Relaxed point defects in Sr2AlTaO6 (Fm-3m)

Each is one defect in a periodic cell, named by the atoms that it adds and removes. Nearby atoms may have rearranged, and its site needn't be the most stable one. Unless it was free, the lattice is the bulk crystal's, which may come from another functional.

One Ta vacancy (Al8O48Sr16Ta7, net moment 3 μB), relaxed in r2SCAN:
79
Lattice="7.7873 0 -7.7873 -7.7873 -7.7873 0 0 7.7873 -7.7873" pbc="T T T"
O 3.883 3.882 -13.865
Sr 1.961 1.96 -13.759
O 0.037 0.036 -13.661
Sr 5.668 5.667 -13.437
O 0.078 -1.931 -11.681
Ta 0.032 0.031 -11.681
O -1.93 0.077 -11.681
O 2.05 0.095 -11.681
O 0.096 2.049 -11.681
O 3.517 2.629 -11.681
O 2.63 3.516 -11.681
O 6.002 3.847 -11.681
O 3.848 6.001 -11.681
Sr -2.119 -2.12 -9.925
O 3.914 0.186 -9.834
Sr 5.785 2.106 -9.788
O 0.186 3.913 -9.834
Sr 2.107 5.784 -9.788
O 0 -3.865 -9.744
Sr 1.907 -1.921 -9.706
O -3.864 -0.001 -9.744
O 0.037 0.036 -9.701
Sr -1.921 1.906 -9.706
Sr 1.961 1.96 -9.603
O 3.883 3.882 -9.498
O 1.989 -3.872 -7.877
O 3.915 -1.936 -7.925
O -3.871 1.988 -7.877
O -1.935 3.914 -7.925
O 0.02 -5.847 -7.782
Ta 0.022 -3.851 -7.777
O 0.025 -1.894 -7.761
O -5.846 0.019 -7.782
Ta -3.85 0.021 -7.777
O -1.893 0.024 -7.761
Al 0.01 0.009 -7.778
O 1.941 0.019 -7.793
Ta 3.937 0.021 -7.798
O 5.894 0.024 -7.814
O 0.02 1.94 -7.793
Ta 0.022 3.936 -7.798
O 0.025 5.893 -7.814
Al -3.876 -3.877 -7.698
O 3.916 1.988 -7.698
O 1.989 3.915 -7.698
O -1.935 -3.873 -7.65
O -3.872 -1.936 -7.65
Sr -1.921 -5.881 -5.869
Sr -5.88 -1.921 -5.869
Sr -1.9 -1.901 -5.872
O 0.007 0.006 -5.865
Sr 1.929 1.928 -5.858
O -3.894 -3.895 -5.84
Sr 2.107 -2.003 -5.787
O 3.923 -0.001 -5.831
Sr -2.002 2.106 -5.787
O 0 3.923 -5.831
O 0.186 -3.874 -5.741
O -3.873 0.186 -5.741
Al -3.886 -7.763 -3.894
O -3.888 -5.882 -3.894
Al -7.762 -3.887 -3.894
O -5.881 -3.889 -3.894
Ta -3.928 -3.928 -3.894
O -1.933 -3.886 -3.894
Al -0.161 -3.889 -3.894
O 0.097 -2.012 -3.894
O -3.885 -1.933 -3.894
Al -3.888 -0.162 -3.894
Ta 0.031 0.03 -3.894
O -2.012 0.096 -3.894
O 1.979 0.068 -3.894
O 0.068 1.978 -3.894
Sr -5.858 -5.859 -1.929
O -3.894 -3.895 -1.948
Sr -1.9 -1.901 -1.916
O 0.007 0.006 -1.923
Al -3.876 -3.877 -0.089
Al -7.777 -7.778 -0.01
